Relaxed surfaces of SnRb2Si3O9 (P63/m)

Miller indices refer to the conventional cell with roughly a = 6.9 Å, c = 10.0 Å. A slab's termination, or an adsorbate's site, needn't be the most stable one. Unless it was free, the lattice is the bulk crystal's, which may come from another functional.

A (10-10) slab (72 O, 16 Rb, 24 Si and 8 Sn atoms), relaxed in r2SCAN:
120
Lattice="10.0795 0 0 0 14.0058 0 0 0 27.9806" pbc="T T F"
O 7.56 1.811 8.229
O 7.56 8.814 8.229
Rb 5.595 6.951 8.839
Rb 9.524 6.951 8.839
Rb 5.595 13.954 8.839
Rb 9.524 13.954 8.839
O 2.52 6.986 8.949
O 2.52 13.989 8.949
Si 7.56 3.153 8.992
Si 7.56 10.156 8.992
O 6.233 3.985 9.307
O 8.886 3.985 9.307
O 6.233 10.988 9.307
O 8.886 10.988 9.307
O 1.17 2.215 9.727
O 3.87 2.215 9.727
O 1.17 9.218 9.727
O 3.87 9.218 9.727
Si 2.52 1.385 9.913
Si 2.52 8.388 9.913
Si 2.52 5.967 10.291
Si 2.52 12.97 10.291
O 1.152 5.167 10.481
O 3.888 5.167 10.481
O 1.152 12.17 10.481
O 3.888 12.17 10.481
Sn 0.06 3.482 10.865
Sn 4.98 3.482 10.865
Sn 0.06 10.484 10.865
Sn 4.98 10.484 10.865
O 6.206 1.867 11.17
O 8.913 1.867 11.17
O 6.206 8.87 11.17
O 8.913 8.87 11.17
O 2.52 0.353 11.261
O 2.52 7.356 11.261
O 7.56 6.684 11.439
O 7.56 13.687 11.439
Si 7.56 1.293 11.789
Si 7.56 8.296 11.789
O 6.175 4.535 12.164
O 8.945 4.535 12.164
O 6.175 11.538 12.164
O 8.945 11.538 12.164
Si 7.56 5.316 12.345
Si 7.56 12.318 12.345
O 1.154 2.974 12.507
O 3.885 2.974 12.507
O 1.154 9.977 12.507
O 3.885 9.977 12.507
Rb 0.534 -0.001 13.125
Rb 4.506 -0.001 13.125
Rb 0.534 7.002 13.125
Rb 4.506 7.002 13.125
Si 2.52 3.202 13.302
Si 2.52 10.205 13.302
O 7.56 1.402 13.437
O 7.56 8.405 13.437
O 7.56 5.826 13.935
O 7.56 12.829 13.935
O 2.52 4.678 14.045
O 2.52 11.681 14.045
O 2.52 2.099 14.543
O 2.52 9.102 14.543
Si 7.56 0.3 14.679
Si 7.56 7.303 14.679
Rb 5.574 3.502 14.856
Rb 9.546 3.502 14.856
Rb 5.574 10.505 14.856
Rb 9.546 10.505 14.856
O 6.194 0.527 15.474
O 8.925 0.527 15.474
O 6.194 7.53 15.474
O 8.925 7.53 15.474
Si 2.52 5.189 15.635
Si 2.52 12.192 15.635
O 1.135 5.969 15.816
O 3.905 5.969 15.816
O 1.135 12.972 15.816
O 3.905 12.972 15.816
Si 2.52 2.209 16.191
Si 2.52 9.212 16.191
O 2.52 3.821 16.542
O 2.52 10.824 16.542
O 7.56 3.148 16.719
O 7.56 10.151 16.719
O 1.166 1.634 16.811
O 3.873 1.634 16.811
O 1.166 8.637 16.811
O 3.873 8.637 16.811
Sn 5.1 0.02 17.115
Sn 10.019 0.02 17.115
Sn 5.1 7.023 17.115
Sn 10.019 7.023 17.115
O 6.192 5.337 17.499
O 8.927 5.337 17.499
O 6.192 12.34 17.499
O 8.927 12.34 17.499
Si 7.56 4.538 17.69
Si 7.56 11.541 17.69
Si 7.56 2.117 18.068
Si 7.56 9.12 18.068
O 6.21 1.286 18.254
O 8.909 1.286 18.254
O 6.21 8.289 18.254
O 8.909 8.289 18.254
O 1.193 6.519 18.673
O 3.847 6.519 18.673
O 1.193 13.522 18.673
O 3.847 13.522 18.673
Si 2.52 0.348 18.989
O 7.56 3.518 19.032
Si 2.52 7.351 18.989
O 7.56 10.521 19.032
Rb 0.556 3.554 19.141
Rb 4.484 3.554 19.141
Rb 0.556 10.556 19.141
Rb 4.484 10.556 19.141
O 2.52 1.69 19.751
O 2.52 8.693 19.751

A (10-10) slab (36 O, 8 Rb, 12 Si and 4 Sn atoms), relaxed in r2SCAN with the first 25 atoms held:
60
Lattice="7.0029 0 0 0 10.0795 0 0 0 27.833" pbc="T T F"
Si 3.119 7.56 11.689
Rb 0 5.64 11.993
Rb 0 9.479 11.993
Si 5.324 2.52 12.52
O 2.834 6.19 12.466
O 2.834 8.929 12.466
O 4.509 1.15 12.662
O 4.509 3.889 12.662
Si 1.296 2.52 13.184
O 6.664 2.52 13.477
O 1.827 1.15 13.818
O 1.827 3.889 13.818
Sn 3.501 0 14.015
Sn 3.501 5.04 14.015
O 5.176 6.19 14.211
O 5.176 8.929 14.211
O 0.339 7.56 14.552
Si 5.707 7.56 14.846
O 2.494 6.19 15.367
O 2.494 8.929 15.367
Si 1.679 7.56 15.509
O 4.169 1.15 15.563
O 4.169 3.889 15.563
Rb 0 0.6 16.036
Rb 0 4.439 16.036
Sn 0.021 5.083 7.904
Sn 0.021 10.037 7.904
O 1.71 6.183 8.15
O 1.71 8.936 8.15
O 3.887 7.56 8.525
Si 2.261 7.56 8.742
O 6.007 6.189 9.332
O 6.007 8.93 9.332
O 0.672 1.164 9.472
O 0.672 3.875 9.472
Si 5.193 7.56 9.489
Rb 3.457 0.517 10.033
Rb 3.457 4.523 10.033
Si 0.396 2.52 10.273
O 2.081 7.56 10.4
O 5.889 2.52 10.946
O 4.64 7.56 11.055
O 1.463 2.52 11.541
Si 3.883 2.52 16.332
O 5.533 7.56 16.502
O 2.354 2.52 16.928
O 1.068 7.56 17.109
O 4.985 2.52 17.553
Si 6.585 7.56 17.705
Si 1.778 2.52 18.495
O 1.018 1.129 18.67
O 1.018 3.911 18.67
O 6.182 6.748 19.064
O 6.182 8.371 19.064
Si 4.825 2.52 19.2
O 3.162 2.52 19.422
Rb 3.193 5.541 19.383
Rb 3.193 9.578 19.383
O 5.343 1.135 19.798
O 5.343 3.905 19.798
